Relaxed structures: MgSnSb2

In MgSnSb2, every Mg atom was replaced by Ca, Cu or Pb. Each began in the structure of MgSnSb2, and the atoms and the lattice relaxed within its symmetry.

MgSnSb2 (I-42d), relaxed in PBEsol (VASP):
{"group": "I-42d", "cell": {"a": 6.544, "c": 12.857}, "sites": [["Mg", "4a", 0, 0, 0], ["Sb", "8d", 0.2489, 0.75, 0.125], ["Sn", "4b", 0, 0, 0.5]]}

MgSnSb2 (I-42d), relaxed in BEEF-vdW (VASP):
{"group": "I-42d", "cell": {"a": 6.656, "c": 13.16}, "sites": [["Mg", "4a", 0, 0, 0], ["Sb", "8d", 0.2462, 0.75, 0.125], ["Sn", "4b", 0, 0, 0.5]]}

MgSnSb2 (I-42d), relaxed in ωB97X (VASP):
{"group": "I-42d", "cell": {"a": 6.555, "c": 12.886}, "sites": [["Mg", "4a", 0, 0, 0], ["Sb", "8d", 0.2479, 0.75, 0.625], ["Sn", "4b", 0, 0, 0.5]]}

CuSnSb2 (I-42d), relaxed in PBEsol (VASP):
{"group": "I-42d", "cell": {"a": 6.147, "c": 12.295}, "sites": [["Cu", "4a", 0, 0, 0], ["Sb", "8d", 0.2025, 0.75, 0.125], ["Sn", "4b", 0, 0, 0.5]]}

CuSnSb2 (I-42d), relaxed in BEEF-vdW (VASP):
{"group": "I-42d", "cell": {"a": 6.315, "c": 12.605}, "sites": [["Cu", "4a", 0, 0, 0], ["Sb", "8d", 0.206, 0.75, 0.125], ["Sn", "4b", 0, 0, 0.5]]}
